Relaxed crystal structures

CuNbO3 (R3c), relaxed in r2SCAN+rVV10:
{"group": "R3c", "cell": {"a": 5.179, "c": 14.187}, "sites": [["Nb", "6a", 0, 0, 0], ["Cu", "6a", 0, 0, 0.2576], ["O", "18b", 0.0453, 0.3313, 0.0926]]}

AgNbO3 (R3c), relaxed in r2SCAN+rVV10:
{"group": "R3c", "cell": {"a": 5.517, "c": 13.8}, "sites": [["Nb", "6a", 0, 0, 0], ["Ag", "6a", 0, 0, 0.2441], ["O", "18b", 0.1022, 0.3352, 0.0688]]}

Mn3NbO6 (P1), relaxed in r2SCAN+rVV10:
{"group": "P1", "cell": {"a": 5.622, "b": 5.539, "c": 5.429, "alpha": 57.29, "beta": 57.62, "gamma": 54.49}, "sites": [["Nb", "1a", 0, 0, 0], ["Mn", "1a", 0.2805, 0.2731, 0.2812], ["Mn", "1a", 0.5011, 0.505, 0.4923], ["Mn", "1a", 0.779, 0.7867, 0.7909], ["O", "1a", 0.0831, 0.3667, 0.7213], ["O", "1a", 0.7167, 0.1303, 0.3679], ["O", "1a", 0.3644, 0.7372, 0.1255], ["O", "1a", 0.8849, 0.6361, 0.1904], ["O", "1a", 0.2323, 0.8635, 0.6142], ["O", "1a", 0.6091, 0.2288, 0.8593]]}

Co3NbO6 (R3), relaxed in r2SCAN+rVV10:
{"group": "R3", "cell": {"a": 5.037, "c": 13.542}, "sites": [["Nb", "3a", 0, 0, 0], ["Co", "3a", 0, 0, 0.2902], ["Co", "3a", 0, 0, 0.4965], ["Co", "3a", 0, 0, 0.7914], ["O", "9b", 0.0456, 0.353, 0.0745], ["O", "9b", 0.6617, 0.9621, 0.5712]]}

TlNbO3 (R3m), relaxed in r2SCAN+rVV10:
{"group": "R3m", "cell": {"a": 5.766, "c": 7.103}, "sites": [["Nb", "3a", 0, 0, 0.031], ["Tl", "3a", 0, 0, 0.5185], ["O", "9b", 0.8356, 0.1644, 0.1602]]}

TlNbO3 (P4mm), relaxed in r2SCAN+rVV10:
{"group": "P4mm", "cell": {"a": 3.874, "c": 5.055}, "sites": [["Nb", "1b", 0.5, 0.5, 0.5], ["Tl", "1a", 0, 0, 0.0076], ["O", "1b", 0.5, 0.5, 0.8512], ["O", "2c", 0.5, 0, 0.411]]}

NbReO6 (R3), relaxed in r2SCAN+rVV10:
{"group": "R3", "cell": {"a": 5.19, "c": 13.383}, "sites": [["Nb", "3a", 0, 0, 0.011], ["Re", "3a", 0, 0, 0.5054], ["O", "9b", 0.0845, 0.3468, 0.0763], ["O", "9b", 0.9182, 0.6585, 0.9038]]}

NbTcO6 (R3), relaxed in r2SCAN+rVV10:
{"group": "R3", "cell": {"a": 5.144, "c": 13.411}, "sites": [["Nb", "3a", 0, 0, 0.011], ["Tc", "3a", 0, 0, 0.5051], ["O", "9b", 0.0732, 0.3473, 0.0731], ["O", "9b", 0.9283, 0.6569, 0.9]]}

NbReO6 (I4), relaxed in r2SCAN+rVV10:
{"group": "I4", "cell": {"a": 5.243, "c": 7.889}, "sites": [["Nb", "2a", 0, 0, 0.035], ["Re", "2a", 0, 0, 0.5289], ["O", "2a", 0, 0, 0.2598], ["O", "2a", 0, 0, 0.7479], ["O", "8c", 0.3121, 0.2057, 0.0011]]}

NbReO6 (P1), relaxed in r2SCAN+rVV10:
{"group": "P1", "cell": {"a": 5.19, "b": 5.352, "c": 5.268, "alpha": 60.41, "beta": 59.73, "gamma": 88.86}, "sites": [["Nb", "1a", 0.965, 0.965, 0.07], ["Re", "1a", 0.4298, 0.4686, 0.079], ["O", "1a", 0.7689, 0.7228, 0.5459], ["O", "1a", 0.1074, 0.2326, 0.5216], ["O", "1a", 0.2848, 0.2346, 0.9473], ["O", "1a", 0.6811, 0.2354, 0.1057], ["O", "1a", 0.5975, 0.7187, 0.1171], ["O", "1a", 0.2015, 0.7146, 0.9396]]}
